Relaxed structures from a DFT study of these cases:
- a Ga dangling bond (backed by two As and one O) with added F near the interface of Al2O3 on cation-terminated In0.5Ga0.5As(001)
- a Ga dangling bond (backed by two As and one O) near the interface of Al2O3 on cation-terminated In0.5Ga0.5As(001)

They can include metastable forms and reference structures, such as a clean host or a free molecule. Learned potentials proposed many of the starting structures, and made any amorphous part.

A periodic cell (Al58As48FGa28H2In28O98, net moment 1 μB), relaxed in HSE06:
263
Lattice="11.849 0 0 0 11.7451 0 0.4268 0.5867 31.418" pbc="T T T"
In 6.513 5.632 0.019
In 0.501 0.096 0.071
Ga 9.079 3.118 0.064
O 7.871 10.573 0.123
Ga 2.666 3.299 0.226
In 11.416 6.592 0.265
In 6.138 0.026 0.465
Ga 2.926 9.149 0.838
Ga 8.967 9.258 0.84
As 4.4 4.725 1.512
As 7.648 1.792 1.644
As 10.254 4.69 1.64
As 1.698 1.661 1.823
As 7.531 7.45 1.757
As 1.546 7.458 1.81
As 10.559 10.759 1.871
As 4.445 10.582 2.022
In 0.043 3.202 3.097
In 5.939 3.251 3.064
Ga 9.027 0.351 3.209
Ga 3.103 6.066 3.166
Ga 8.907 6.066 3.237
In 6.014 8.926 3.32
In 0.092 9.099 3.306
Ga 3.026 0.326 3.382
As 1.666 4.638 4.594
As 7.643 10.532 4.629
As 4.485 1.783 4.694
As 10.328 1.816 4.695
As 7.55 4.597 4.682
As 10.314 7.564 4.676
As 4.328 7.546 4.764
As 1.696 10.53 4.773
In 6.052 0.248 6.137
In 11.892 0.28 6.146
Ga 3.009 3.196 6.082
In 0.112 6.126 6.124
Ga 8.978 9.073 6.134
Ga 8.972 3.218 6.183
In 6.071 6.149 6.155
Ga 3.04 9.095 6.238
As 1.652 1.726 7.585
As 7.632 1.721 7.63
As 10.359 4.682 7.627
As 1.635 7.641 7.642
As 7.612 7.638 7.645
As 10.317 10.544 7.615
As 4.444 10.566 7.643
As 4.301 4.628 7.688
F 3.294 3.416 8.924
Ga 3.067 0.319 9.088
Ga 8.993 0.269 9.113
In 0.123 3.22 9.108
In 6.092 3.205 9.129
Ga 3.006 6.226 9.122
Ga 9.015 6.172 9.086
In 6.015 9.103 9.131
In 11.904 9.115 9.116
As 1.674 10.585 10.548
As 4.474 1.732 10.599
As 10.366 1.74 10.577
As 7.651 4.732 10.573
As 1.639 4.756 10.603
As 4.431 7.613 10.591
As 10.354 7.614 10.595
As 7.629 10.55 10.589
Ga 3.049 3.249 11.978
Ga 9.01 3.241 12.023
Ga 3.007 9.076 11.986
Ga 8.969 9.057 12.043
In 6.075 0.295 12.069
In 11.948 0.276 12.081
In 6.048 6.162 12.085
In 11.932 6.178 12.124
As 4.404 10.52 13.388
As 1.669 1.844 13.486
As 7.645 1.829 13.509
As 4.422 4.671 13.492
As 10.328 10.507 13.506
As 10.362 4.663 13.568
As 7.653 7.605 13.588
As 1.671 7.68 13.572
Ga 3.08 0.298 14.764
Ga 9.007 0.311 14.905
Ga 3.064 6.143 14.938
In 5.995 9.152 14.913
In 5.979 3.216 15.01
In 11.945 3.239 15.105
Ga 9.019 6.084 15.08
In 11.816 9.027 15.08
As 1.612 10.73 16.229
As 4.518 1.496 16.342
As 7.471 10.778 16.317
As 4.508 7.579 16.391
As 10.382 1.616 16.501
As 7.642 4.564 16.537
As 1.777 4.729 16.493
As 10.398 7.456 16.683
Ga 2.908 9.072 17.418
Ga 8.77 9.121 17.505
Ga 3.084 2.931 17.639
In 6.421 6.462 17.806
In 0.427 0.522 18.019
Ga 8.877 2.84 18.012
O 1.538 8.02 18.163
In 6.102 0.409 18.281
In 0.51 6.208 18.307
O 7.389 8.175 18.394
O 1.633 2.146 18.59
O 7.859 1.51 18.932
O 4.351 3.349 18.954
H 9.641 3.734 19.031
O 2.845 10.031 19.097
O 8.775 10.169 19.126
O 3.39 6.031 19.524
O 4.369 0.716 19.602
Al 1.384 9.001 19.599
O 5.757 10.27 19.677
O 0.743 4.641 19.765
Al 4.598 4.851 19.801
O 6.085 5.846 19.792
Al 7.245 9.31 19.761
O 11.54 9.358 19.853
O 11.672 11.783 19.938
Al 1.181 2.977 20.076
Al 10.22 10.651 20.13
Al 4.073 10.804 20.148
O 11.82 6.974 20.469
Al 4.409 2.262 20.579
Al 8.046 1.489 20.752
O 11.501 2.514 20.826
O 6.309 2.221 20.904
Al 3.126 6.823 21.006
O 2.302 8.333 20.954
O 9.607 0.5 21.115
O 2.631 2.947 21.092
Al 0.487 5.529 21.249
O 7.226 8.22 21.195
Al 11.044 8.354 21.34
O 4.786 4.034 21.383
Al 6.23 6.723 21.36
O 9.625 9.547 21.41
O 8.604 3.107 21.502
Al 11.459 0.853 21.622
O 3.227 10.636 21.8
Al 10.331 3.294 21.945
Al 6.747 3.698 21.912
O 7.384 11.945 21.924
O 2.15 5.672 21.996
O 4.584 6.936 21.987
O 4.344 1.21 22.172
O 10.991 4.92 22.234
O 1.283 0.936 22.384
Al 3.1 4.094 22.437
O 6.965 5.448 22.355
O 9.931 7.4 22.467
Al 8.53 8.559 22.49
O 0.377 9.053 22.526
Al 2.193 9.263 22.47
Al 6.024 1.103 22.609
Al 9.021 11.498 22.799
Al 2.909 12.125 22.812
O 10.906 11.443 23.012
O 11.044 2.332 23.256
O 6.565 2.703 23.358
Al 10.311 6.041 23.49
O 1.64 3.754 23.608
O 2.919 8.108 23.628
O 4.188 4.765 23.697
O 8.585 9.969 23.659
Al 1.068 2.069 23.785
Al 3.841 6.569 23.801
O 7.637 7.695 23.829
Al 11.842 10.229 23.81
O 8.885 1.161 23.952
Al 7.31 5.996 24.041
O 1.824 10.333 24.064
O 8.983 5.187 24.243
O 6.212 0.468 24.378
O 2.83 1.29 24.357
O 11.784 6.366 24.439
Al 7.379 1.776 24.59
Al 1.215 5.116 24.722
O 5.311 6.821 24.734
Al 10.342 1.692 24.91
Al 8.207 8.949 25.087
Al 2.431 8.98 25.088
O 12.121 1.465 25.233
Al 5.067 4.667 25.24
O 6.827 4.795 25.242
O 2.659 5.949 25.246
O 11.057 9.565 25.233
O 6.387 9.558 25.395
O 9.506 7.575 25.547
Al 8.563 4.151 25.714
Al 11.432 7.776 25.699
O 10.266 3.369 25.794
Al 3.726 1.475 25.879
Al 5.427 8.171 25.89
Al 6.118 11.24 25.86
O 7.869 2.525 26.047
O 4.648 3.043 25.964
O 1.275 8.318 26.207
O 3.756 8.765 26.207
O 9.782 0.512 26.289
O 1.061 4.316 26.305
O 4.616 11.828 26.542
O 8.625 9.71 26.68
Al 10.317 10.515 26.689
Al 0.772 1.057 26.834
O 4.551 5.371 26.898
Al 2.644 5.115 27.01
O 11.163 6.576 27.048
Al 9.401 6.663 27.048
O 2.425 1.494 27.118
Al 11.452 3.67 27.091
O 6.595 7.482 27.08
O 12.127 11.185 27.056
O 6.983 12.063 27.217
O 8.733 5.063 27.251
Al 8.489 1.304 27.377
Al 2.631 8.101 27.584
Al 4.871 3.679 27.729
O 11.585 2.073 27.873
O 1.946 6.461 27.976
Al 7.659 8.851 28.02
Al 5.616 6.345 28.119
O 3.122 3.82 28.201
O 10.852 9.462 28.202
Al 12.136 6.212 28.439
O 4.191 7.57 28.395
O 6.09 9.711 28.439
Al 5.444 12.134 28.352
O 4.934 2.112 28.47
O 8.756 2.693 28.524
O 6.269 4.635 28.472
O 8.887 7.478 28.458
Al 0.402 10.41 28.6
Al 8.006 4.243 28.713
O 11.775 4.502 28.683
O 1.996 9.534 28.673
Al 3.105 1.965 28.751
O 9.265 12.087 28.844
O 3.742 11.914 29.138
Al 10.637 1.372 29.237
Al 10.014 8.484 29.446
Al 5.22 8.569 29.416
O 8.473 9.526 29.492
O 6.194 7.114 29.749
O 11.47 7.197 29.67
Al 3.059 10.482 29.747
O 11.802 11.753 29.72
Al 8.089 11.174 29.776
O 6.532 12.036 29.837
O 1.738 2.129 29.91
Al 0.651 3.53 30.012
O 8.312 4.758 30.435
O 10.9 2.671 30.55
O 4.202 9.38 30.569
H 4.143 3.247 30.674
O 1.495 4.636 31.068
O 10.439 8.777 31.18
O 2.174 10.779 31.235

A periodic cell (Al58As48FGa28H2In28O98, charge -1), relaxed in HSE06:
263
Lattice="11.849 0 0 0 11.7451 0 0.4268 0.5867 31.418" pbc="T T T"
In 6.515 5.657 0.03
In 0.508 0.108 0.091
Ga 9.087 3.143 0.072
O 7.88 10.596 0.124
Ga 2.682 3.319 0.237
In 11.417 6.622 0.274
In 6.149 0.061 0.463
Ga 2.937 9.172 0.849
Ga 8.976 9.281 0.847
As 4.407 4.742 1.516
As 7.662 1.817 1.647
As 10.268 4.712 1.648
As 1.702 1.686 1.829
As 1.555 7.477 1.812
As 7.543 7.474 1.754
As 10.568 10.776 1.88
As 4.45 10.628 2.012
In 0.064 3.232 3.125
In 5.954 3.276 3.079
Ga 9.042 0.377 3.221
Ga 3.116 6.093 3.182
Ga 8.907 6.083 3.248
In 6.025 8.971 3.303
In 0.104 9.115 3.32
Ga 3.031 0.358 3.396
As 1.702 4.653 4.624
As 7.66 10.553 4.626
As 4.498 1.807 4.705
As 10.331 1.848 4.705
As 7.538 4.64 4.69
As 4.357 7.592 4.725
As 10.326 7.576 4.678
As 1.703 10.555 4.779
In 6.048 0.244 6.141
Ga 3.063 3.228 6.139
In 0.102 6.116 6.139
Ga 8.988 9.087 6.141
In 11.912 0.322 6.156
Ga 8.953 3.248 6.188
In 5.996 6.142 6.179
Ga 3.057 9.096 6.221
As 7.608 1.737 7.621
As 1.696 1.772 7.58
As 4.404 4.683 7.643
As 10.36 4.664 7.64
As 1.667 7.618 7.619
As 7.602 7.639 7.615
As 4.431 10.568 7.638
As 10.336 10.563 7.618
Ga 3.029 0.317 9.116
Ga 8.96 0.274 9.104
In 6.037 3.228 9.096
Ga 3.059 6.189 9.087
Ga 8.992 6.16 9.065
In 6.008 9.095 9.11
In 11.916 9.078 9.098
In 0.138 3.174 9.165
As 4.489 1.728 10.542
As 1.649 4.814 10.537
As 1.671 10.524 10.548
As 10.295 1.733 10.573
As 7.612 4.731 10.556
As 4.451 7.589 10.576
As 10.332 7.606 10.574
As 7.614 10.539 10.574
F 1.539 1.843 10.652
Ga 2.832 3.054 11.812
In 6.077 0.31 12.043
In 12.011 0.349 12.021
Ga 8.965 3.238 12
Ga 3.011 9.036 11.967
Ga 8.967 9.06 12.038
In 6.01 6.119 12.11
In 11.937 6.194 12.096
As 4.332 4.593 13.411
As 4.4 10.522 13.361
As 7.624 1.835 13.516
As 10.367 4.652 13.535
As 10.345 10.53 13.459
As 1.657 1.815 13.603
As 7.645 7.59 13.568
As 1.677 7.666 13.574
Ga 3.097 12.013 14.801
Ga 9.004 0.294 14.875
Ga 3.087 6.102 14.9
In 5.993 9.148 14.885
In 5.933 3.251 14.969
In 11.799 9.035 15.04
In 11.923 3.252 15.131
Ga 9.021 6.077 15.051
As 1.606 10.702 16.238
As 4.532 1.504 16.349
As 7.468 10.768 16.304
As 4.508 7.567 16.368
As 10.361 1.607 16.498
As 7.632 4.556 16.512
As 1.779 4.734 16.494
As 10.398 7.454 16.663
Ga 2.909 9.048 17.413
Ga 8.768 9.113 17.49
Ga 3.078 2.929 17.633
In 6.423 6.46 17.785
In 0.42 0.524 18
Ga 8.861 2.841 17.996
O 1.544 8.004 18.177
In 6.104 0.411 18.261
In 0.497 6.205 18.287
O 7.393 8.167 18.392
O 1.631 2.141 18.593
O 7.852 1.51 18.933
O 4.344 3.348 18.958
H 9.621 3.732 19.023
O 2.854 10.02 19.097
O 8.779 10.161 19.12
O 3.397 6.035 19.526
O 4.373 0.714 19.611
Al 1.39 9 19.597
Al 7.247 9.307 19.75
O 5.76 10.264 19.68
O 0.742 4.644 19.765
Al 4.603 4.853 19.795
O 6.09 5.846 19.786
O 11.547 9.361 19.858
O 11.67 11.786 19.93
Al 1.182 2.981 20.073
Al 10.222 10.649 20.121
Al 4.078 10.801 20.143
O 11.817 6.979 20.477
Al 4.408 2.264 20.574
Al 8.046 1.494 20.747
O 11.504 2.516 20.832
O 6.309 2.228 20.908
Al 3.13 6.828 21.003
O 2.302 8.336 20.961
O 9.608 0.504 21.111
O 2.63 2.952 21.094
Al 0.49 5.534 21.245
O 7.231 8.222 21.192
Al 11.049 8.359 21.342
O 4.788 4.042 21.382
Al 6.233 6.726 21.35
O 9.63 9.553 21.41
O 8.607 3.112 21.503
Al 11.463 0.848 21.605
O 3.228 10.643 21.802
Al 10.334 3.297 21.947
Al 6.748 3.706 21.91
O 7.386 11.955 21.926
O 2.154 5.679 21.997
O 4.589 6.945 21.986
O 4.344 1.223 22.177
O 10.995 4.925 22.234
O 1.281 0.942 22.384
Al 3.105 4.1 22.434
O 6.97 5.456 22.353
O 9.933 7.408 22.473
Al 8.532 8.566 22.487
O 0.379 9.06 22.532
Al 2.195 9.272 22.471
Al 6.026 1.116 22.605
Al 9.025 11.507 22.794
Al 2.91 12.135 22.811
O 10.91 11.453 23.007
O 11.044 2.353 23.27
O 6.569 2.714 23.358
Al 10.317 6.045 23.488
O 1.644 3.761 23.61
O 2.922 8.119 23.63
O 4.19 4.776 23.696
O 8.588 9.977 23.656
Al 1.063 2.079 23.782
Al 3.842 6.579 23.796
O 7.639 7.704 23.831
Al 11.845 10.239 23.81
O 8.892 1.166 23.952
Al 7.319 6.003 24.037
O 1.825 10.342 24.068
O 8.988 5.196 24.245
O 6.216 0.479 24.376
O 2.83 1.299 24.357
O 11.785 6.374 24.442
Al 7.386 1.784 24.584
Al 1.218 5.123 24.722
O 5.307 6.832 24.736
Al 10.344 1.707 24.916
Al 2.432 8.99 25.09
Al 8.209 8.96 25.086
O 12.123 1.473 25.235
Al 5.068 4.687 25.242
O 6.829 4.811 25.243
O 2.66 5.959 25.246
O 11.059 9.577 25.234
O 6.387 9.57 25.393
O 9.508 7.588 25.55
Al 8.564 4.164 25.721
Al 11.432 7.786 25.701
O 10.269 3.383 25.804
Al 3.729 1.49 25.878
Al 5.427 8.183 25.89
Al 6.123 11.253 25.86
O 7.875 2.537 26.039
O 4.648 3.061 25.964
O 1.276 8.329 26.208
O 3.757 8.777 26.209
O 9.785 0.526 26.292
O 1.064 4.326 26.307
O 4.621 11.843 26.539
O 8.626 9.725 26.677
Al 10.32 10.529 26.689
Al 0.778 1.068 26.835
O 4.551 5.388 26.9
Al 2.645 5.128 27.011
O 2.43 1.507 27.118
Al 11.458 3.681 27.098
O 11.164 6.588 27.053
Al 9.401 6.679 27.053
O 6.594 7.497 27.08
O 12.133 11.197 27.058
O 6.989 12.076 27.215
O 8.728 5.082 27.254
Al 8.492 1.324 27.382
Al 2.633 8.113 27.589
Al 4.871 3.694 27.731
O 11.588 2.082 27.873
O 1.946 6.474 27.977
Al 7.658 8.871 28.019
Al 5.616 6.363 28.125
O 3.123 3.833 28.2
O 10.855 9.476 28.199
Al 12.137 6.225 28.447
O 4.192 7.585 28.401
O 6.086 9.727 28.431
Al 5.451 12.146 28.353
O 4.937 2.125 28.466
O 8.726 2.714 28.519
O 6.263 4.655 28.478
O 8.886 7.499 28.459
Al 0.408 10.419 28.602
Al 8 4.266 28.722
O 11.781 4.513 28.686
O 2.002 9.546 28.675
Al 3.108 1.977 28.755
O 9.278 12.113 28.85
O 3.748 11.925 29.135
Al 10.665 1.373 29.249
Al 10.015 8.504 29.447
Al 5.223 8.586 29.418
O 8.474 9.551 29.484
O 6.2 7.136 29.748
O 11.468 7.213 29.673
O 11.817 11.757 29.726
Al 3.063 10.497 29.753
Al 8.101 11.199 29.783
O 6.541 12.054 29.834
O 1.737 2.136 29.905
Al 0.661 3.543 30.02
O 8.319 4.782 30.438
O 10.908 2.684 30.548
O 4.208 9.398 30.571
H 4.14 3.248 30.675
O 1.512 4.651 31.062
O 10.449 8.811 31.173
O 2.18 10.795 31.237

A periodic cell (Al58As48FGa28H2In28O98, net moment 1 μB), relaxed in HSE06:
263
Lattice="11.849 0 0 0 11.7451 0 0.4268 0.5867 31.418" pbc="T T T"
In 6.518 5.649 0.015
In 0.491 0.12 0.059
Ga 9.089 3.144 0.074
O 7.871 10.597 0.106
Ga 2.656 3.348 0.202
In 11.43 6.614 0.258
In 6.148 0.067 0.44
Ga 2.928 9.186 0.838
Ga 8.977 9.286 0.817
As 4.379 4.768 1.492
As 7.645 1.826 1.641
As 10.263 4.724 1.642
As 7.537 7.486 1.727
As 1.682 1.72 1.796
As 1.546 7.494 1.812
As 10.552 10.795 1.856
As 4.441 10.653 1.992
In 5.911 3.287 3.036
In 0.05 3.246 3.116
Ga 9.031 0.387 3.201
Ga 3.11 6.115 3.172
Ga 8.898 6.102 3.218
Ga 3.025 0.409 3.345
In 6.02 8.988 3.264
In 0.084 9.141 3.294
As 1.69 4.669 4.623
As 7.491 4.666 4.628
As 7.642 10.571 4.611
As 4.48 1.829 4.702
As 10.305 1.868 4.697
As 4.346 7.637 4.704
As 10.308 7.602 4.657
As 1.678 10.633 4.717
In 6.054 0.28 6.124
In 11.89 0.346 6.143
Ga 3.048 3.25 6.135
Ga 8.867 3.265 6.117
In 0.102 6.163 6.112
In 5.99 6.176 6.132
Ga 8.97 9.108 6.115
Ga 3.044 9.202 6.13
As 10.264 4.706 7.527
As 1.677 7.739 7.518
As 1.692 1.769 7.614
As 7.591 1.766 7.64
As 4.422 4.698 7.608
As 7.585 7.659 7.593
As 4.439 10.598 7.625
As 10.323 10.579 7.601
Ga 3.103 6.292 8.927
In 11.837 3.191 8.983
Ga 8.976 6.193 9.044
Ga 3.037 0.287 9.095
Ga 8.978 0.295 9.091
In 6 3.244 9.117
In 6.005 9.107 9.1
In 11.894 9.085 9.074
As 1.103 5.345 9.866
As 7.643 4.708 10.54
As 1.665 10.542 10.536
As 10.376 1.731 10.584
As 4.38 1.784 10.582
As 4.439 7.582 10.558
As 10.265 7.673 10.574
As 7.577 10.6 10.562
F 1.845 4.125 11.863
In 6.024 0.339 12.034
Ga 9.007 3.237 12.01
Ga 3.02 9.038 11.966
Ga 8.905 9.102 12.017
In 11.965 0.241 12.074
In 6.065 6.134 12.058
In 11.891 6.221 12.065
Ga 3.194 3.001 12.367
As 4.433 10.474 13.37
As 7.657 1.801 13.494
As 10.411 4.628 13.529
As 1.703 7.611 13.538
As 10.332 10.476 13.488
As 4.542 4.64 13.586
As 7.669 7.574 13.567
As 1.68 1.629 13.658
In 6.025 9.112 14.902
Ga 3.12 11.872 14.874
Ga 9.018 12.017 14.892
Ga 3.087 6.086 14.95
Ga 9.061 6.05 15.049
In 11.835 8.971 15.037
In 6.071 3.169 15.088
In 11.969 3.198 15.107
As 1.611 10.615 16.289
As 7.48 10.752 16.311
As 4.547 1.448 16.365
As 4.537 7.536 16.385
As 10.393 1.578 16.493
As 1.787 4.688 16.499
As 7.725 4.545 16.57
As 10.412 7.43 16.665
Ga 2.933 8.983 17.455
Ga 8.784 9.099 17.496
Ga 3.095 2.888 17.645
In 6.453 6.429 17.808
In 0.432 0.484 18.023
Ga 8.921 2.796 18.034
O 1.556 7.951 18.199
In 6.114 0.383 18.299
In 0.495 6.168 18.303
O 7.406 8.153 18.39
O 1.637 2.112 18.591
O 7.872 1.483 18.94
O 4.359 3.322 18.956
H 9.703 3.664 19.058
O 2.868 9.975 19.113
O 8.789 10.148 19.117
O 3.407 6.01 19.523
O 4.366 0.689 19.613
Al 1.386 8.961 19.61
O 5.775 10.255 19.674
O 0.749 4.619 19.765
Al 4.609 4.826 19.8
O 6.098 5.82 19.792
Al 7.261 9.289 19.756
O 11.546 9.338 19.855
O 11.674 11.766 19.944
Al 1.186 2.952 20.076
Al 10.226 10.633 20.133
Al 4.082 10.776 20.156
O 11.813 6.952 20.472
Al 4.411 2.237 20.585
Al 8.049 1.471 20.76
O 11.505 2.496 20.825
O 6.311 2.2 20.904
Al 3.135 6.8 21.003
O 2.299 8.303 20.97
O 9.609 0.483 21.119
O 2.636 2.928 21.092
Al 0.492 5.509 21.249
O 7.232 8.201 21.19
Al 11.045 8.334 21.343
O 4.792 4.014 21.384
Al 6.236 6.705 21.358
O 9.626 9.526 21.406
O 8.606 3.092 21.501
Al 11.46 0.839 21.63
O 3.233 10.614 21.805
Al 10.334 3.278 21.942
Al 6.746 3.682 21.912
O 7.385 11.928 21.928
O 2.156 5.652 21.993
O 4.591 6.923 21.986
O 4.346 1.191 22.179
O 10.996 4.902 22.234
O 1.286 0.918 22.385
Al 3.105 4.077 22.439
O 6.97 5.432 22.353
O 9.93 7.384 22.469
Al 8.531 8.544 22.49
O 0.376 9.039 22.53
Al 2.194 9.246 22.474
Al 6.026 1.087 22.615
Al 9.021 11.487 22.805
Al 2.91 12.103 22.819
O 10.905 11.429 23.016
O 11.047 2.312 23.249
O 6.567 2.689 23.358
Al 10.317 6.025 23.488
O 1.642 3.741 23.607
O 2.922 8.097 23.633
O 4.191 4.756 23.694
O 8.586 9.955 23.657
Al 1.075 2.055 23.786
Al 3.841 6.558 23.799
O 7.631 7.684 23.826
Al 11.844 10.217 23.812
O 8.883 1.154 23.952
Al 7.321 5.981 24.036
O 1.827 10.325 24.062
O 8.988 5.175 24.239
O 6.214 0.457 24.379
O 2.83 1.282 24.357
O 11.787 6.356 24.436
Al 7.379 1.767 24.595
Al 1.218 5.104 24.72
O 5.304 6.807 24.741
Al 10.345 1.683 24.906
Al 8.204 8.938 25.087
Al 2.434 8.974 25.09
O 12.122 1.459 25.232
Al 5.069 4.676 25.242
O 6.831 4.79 25.241
O 2.662 5.937 25.245
O 11.057 9.556 25.234
O 6.383 9.548 25.392
O 9.503 7.566 25.542
Al 8.565 4.144 25.713
Al 11.433 7.77 25.696
O 10.266 3.362 25.783
Al 3.725 1.479 25.88
Al 5.424 8.162 25.891
Al 6.114 11.23 25.861
O 4.647 3.047 25.962
O 7.868 2.521 26.051
O 1.276 8.313 26.205
O 3.756 8.764 26.211
O 9.781 0.505 26.281
O 1.06 4.312 26.303
O 4.614 11.829 26.54
O 8.622 9.703 26.678
Al 10.316 10.51 26.689
Al 0.769 1.057 26.837
O 4.554 5.375 26.904
Al 2.643 5.115 27.009
O 11.163 6.577 27.046
Al 9.401 6.66 27.047
O 2.423 1.498 27.116
Al 11.447 3.67 27.083
O 6.594 7.479 27.08
O 12.127 11.184 27.054
O 8.742 5.055 27.249
O 6.981 12.06 27.209
Al 8.49 1.296 27.371
Al 2.626 8.103 27.589
Al 4.873 3.682 27.728
O 11.579 2.076 27.868
O 1.944 6.461 27.975
Al 7.656 8.845 28.02
Al 5.618 6.345 28.124
O 3.123 3.823 28.197
O 10.849 9.466 28.201
Al 5.438 12.138 28.344
Al 12.134 6.213 28.439
O 4.187 7.573 28.4
O 6.09 9.712 28.435
O 4.932 2.116 28.466
O 8.782 2.686 28.525
O 6.278 4.632 28.47
O 8.887 7.475 28.455
Al 0.392 10.422 28.606
Al 3.102 1.973 28.748
Al 8.017 4.238 28.714
O 11.762 4.504 28.671
O 1.987 9.539 28.675
O 9.259 12.078 28.829
O 3.736 11.92 29.131
Al 10.609 1.396 29.229
Al 10.015 8.486 29.443
Al 5.215 8.576 29.417
O 8.467 9.52 29.494
O 6.194 7.122 29.744
O 11.463 7.197 29.667
Al 3.051 10.491 29.744
O 11.787 11.773 29.714
Al 8.08 11.171 29.763
O 6.53 12.045 29.821
O 1.736 2.145 29.906
Al 0.643 3.543 30.002
O 8.318 4.766 30.432
O 10.896 2.687 30.55
O 4.197 9.394 30.568
H 4.138 3.287 30.661
O 1.484 4.675 31.033
O 10.461 8.807 31.166
O 2.166 10.801 31.228
